Relaxed surfaces of Y2Si2O7 (C2/m)

Miller indices refer to the conventional cell with roughly a = 6.9 Å, b = 9.0 Å, c = 4.7 Å, beta = 101.7°. A slab's termination, or an adsorbate's site, needn't be the most stable one. Unless it was free, the lattice is the bulk crystal's, which may come from another functional.

A (110) slab (14 O, 4 Si and 4 Y atoms), relaxed in r2SCAN:
22
Lattice="4.7319 0 0 0.7046 5.6193 0 0 0 24.8401" pbc="T T F"
O 2.251 1.88 7.615
O 4.413 5.16 7.88
Y 0.709 3.281 8.181
Si 3.079 0.861 8.559
O 4.245 1.821 9.256
O 2.132 0.369 9.836
O 1.468 3.671 10.167
Si 2.351 4.839 10.901
Y 4.829 2.18 11.393
O 3.604 4.133 11.651
O 0.725 0.075 11.944
O 3.302 1.505 12.896
O 1.128 3.066 13.189
Y 4.635 5.019 13.447
Si 2.381 2.36 13.939
O 3.264 3.528 14.674
O 1.896 1.21 15.004
O 5.219 5.378 15.585
Si 0.948 0.719 16.281
Y 4.023 3.918 16.659
O 0.319 2.038 16.96
O 2.481 5.319 17.225

A (20-1) slab (56 O, 16 Si and 16 Y atoms), relaxed in r2SCAN with the first 34 atoms held:
88
Lattice="6.9134 0 0 -2.1243 13.6627 0 0 0 27.4445" pbc="T T F"
O 4.598 1.983 12.067
Si 3.368 3.037 12.134
O 3.536 8.814 12.067
Si 2.306 9.868 12.134
Y -0.1 2.376 12.204
Y 3.488 6.565 12.204
Y -1.162 9.207 12.204
Y 2.426 13.396 12.204
O 6.766 0.126 12.342
Si 0.021 5.904 12.274
O 5.704 6.958 12.342
Si -1.041 12.735 12.274
O -0.37 4.475 12.96
O 1.373 6.509 12.96
O -1.432 11.306 12.96
O 0.31 13.341 12.96
O 3.073 3.29 13.722
O 2.01 10.121 13.722
O 4.773 0.07 14.485
O 6.515 2.105 14.485
O 3.711 6.901 14.485
O 5.453 8.936 14.485
O -0.621 6.453 15.103
O -1.683 13.284 15.103
Y 2.657 0.015 15.24
Si 6.125 0.676 15.17
Y 6.245 4.204 15.24
Y 1.595 6.846 15.24
Si 5.062 7.507 15.17
Y 5.183 11.035 15.24
Si 2.777 3.543 15.31
Si 1.715 10.374 15.31
O 1.547 4.597 15.378
O 0.485 11.428 15.378
O 5.436 0.479 7.867
O 1.846 0.144 8.591
O 5.978 5.068 8.561
O 0.82 7.088 8.614
O 4.956 11.648 8.612
O 1.748 4.501 8.746
O 0.707 11.306 8.697
Y 2.904 12.149 8.797
O 3.951 2.541 9.008
Si 0.512 5.568 9.078
O 2.881 9.436 9.089
Si -0.573 12.306 9.09
Si 5.134 1.379 9.156
Y 1.668 2.141 9.157
Y 4.004 4.733 9.195
Y 0.666 9.115 9.193
Si 3.925 8.515 9.803
O 6.461 2.089 9.873
O 3.66 6.955 9.971
O 5.433 8.968 9.983
O 4.565 0.162 10.125
O 0.443 5.566 10.745
O -0.616 12.328 10.752
O 2.012 2.491 11.398
O 3.761 4.478 11.433
O 0.974 9.199 11.436
O 2.678 11.261 11.419
O 2.405 2.15 16.026
O 4.109 4.212 16.008
O 1.322 8.933 16.012
O 3.071 10.92 16.047
O 5.699 1.083 16.693
O 4.64 7.845 16.7
O 0.518 13.248 17.319
O -0.35 4.443 17.462
O 1.423 6.456 17.473
Si 1.158 4.896 17.641
O -1.378 11.322 17.571
Y 1.079 8.678 18.25
Y 4.417 4.296 18.252
Y 3.415 11.27 18.288
Si -0.051 12.032 18.289
Si 5.656 1.105 18.354
O 2.202 3.975 18.355
Si 4.571 7.843 18.367
O 1.132 10.87 18.436
Y 2.179 1.262 18.648
O 4.376 2.105 18.747
O 3.335 8.91 18.698
O 0.128 1.763 18.833
O 4.264 6.323 18.83
O -0.895 8.343 18.884
O 3.237 13.267 18.853
O -0.353 12.932 19.578

A (132) slab (49 O, 14 Si and 14 Y atoms), relaxed in r2SCAN:
77
Lattice="7.8187 0 0 3.2377 10.787 0 0 0 28.2494" pbc="T T F"
O 9.648 8.428 8.524
O 1.045 2.446 8.701
O 7.48 10.449 8.735
O 6.754 0.283 8.824
Y 3.205 1.669 8.923
Si 8.967 9.78 9.065
O 1.536 0.079 9.274
Si 8.087 1.102 9.312
O 6.169 7.351 9.345
O 4.555 3.209 9.547
Y 5.96 9.266 10.126
Y 2.2 7.227 10.344
O 8.134 5.836 10.464
Si 6.648 6.488 10.604
O 8.58 9.172 10.584
O 7.583 1.771 10.71
O 2.93 4.966 10.728
Y 8.793 3.694 10.817
Si 4.384 4.196 10.816
O 2.532 2.044 11.04
O 5.575 5.326 10.956
O 3.859 8.654 11.089
O 6.636 7.581 11.895
O 4.304 0.425 12.189
O 4.646 3.35 12.206
Si 2.849 1.133 12.334
Y 6.202 1.696 12.34
O 5.087 10.594 12.255
Si 3.804 9.553 12.442
O 9.625 7.36 12.669
Y 8.325 9.134 12.728
O 10.234 10.354 12.702
O 7.792 3.309 12.867
O 2.688 1.956 13.718
O 4.159 8.679 13.76
O 3.61 5.791 13.89
Y 5.606 6.973 13.886
Si 2.143 6.487 14.002
O 8.818 5.333 14.125
Si 7.675 4.179 14.247
Y 4.212 3.693 14.364
O 6.208 4.876 14.36
O 5.659 1.988 14.49
O 7.13 8.71 14.531
O 9.844 7.358 15.383
O 7.402 0.313 15.548
Y 1.493 1.532 15.521
O 8.012 3.307 15.58
Si 6.014 1.114 15.807
Y 3.616 8.971 15.909
Si 6.969 9.533 15.915
O 4.732 0.072 15.995
O 5.172 7.316 16.044
O 5.514 10.241 16.06
O 3.182 3.085 16.354
O 5.959 2.012 17.16
O 7.286 8.622 17.209
O 4.243 5.34 17.293
Si 5.434 6.471 17.433
Y 8.843 6.973 17.432
O 6.888 5.7 17.522
O 10.053 8.896 17.54
Si 3.17 4.178 17.645
O 1.238 1.494 17.665
O 1.684 4.83 17.785
Y 7.618 3.439 17.905
Y 3.859 1.4 18.124
O 5.264 7.458 18.702
O 3.649 3.315 18.905
Si 9.55 9.565 18.937
O 8.282 10.588 18.975
Si 0.851 0.886 19.185
Y 6.613 8.997 19.327
O 10.883 10.384 19.425
O 2.338 0.217 19.514
O 8.773 8.221 19.548
O 7.989 2.238 19.725

A (111) slab (28 O, 8 Si and 8 Y atoms), relaxed in r2SCAN:
44
Lattice="5.6633 0 0 0.891 7.7677 0 0 0 27.7251" pbc="T T F"
O 4.183 1.123 7.941
O 3.15 4.784 8.201
Y 4.766 3.431 8.54
O 1.797 7.095 8.696
Si 5.299 0.407 8.914
O 0.6 4.774 9.012
Si 2.043 5.445 9.158
O 0.53 1.742 9.251
Y 2.516 1.016 9.578
O 5.219 7.498 10.025
O 3.735 2.694 10.372
O 2.589 5.427 10.715
O 1.996 0.345 11.632
Y 4.447 6.36 11.717
Si 4.392 2.864 11.861
O 5.283 4.232 11.907
O 5.335 1.588 12.181
Si 0.712 0.41 12.641
Y 1.66 4.678 12.736
O 6.427 6.774 12.678
O 3.186 2.977 12.941
O 3.313 5.943 13.581
O 1.173 0.816 14.144
O 1.3 3.781 14.784
Y 2.826 2.08 14.989
O 4.613 7.752 15.047
Si 3.773 6.348 15.084
O 4.814 5.171 15.544
O 4.866 2.527 15.818
Si 5.757 3.894 15.864
Y 5.702 0.399 16.008
O 2.489 6.414 16.093
O 1.896 1.332 17.011
O 0.751 4.064 17.354
O 5.821 7.028 17.7
Y 1.97 5.742 18.147
O 3.956 5.017 18.474
Si 2.443 1.314 18.567
O 3.886 1.985 18.713
Si 4.85 6.351 18.811
O 3.58 7.432 19.029
Y 5.383 3.328 19.185
O 1.336 1.975 19.524
O 5.966 5.635 19.784
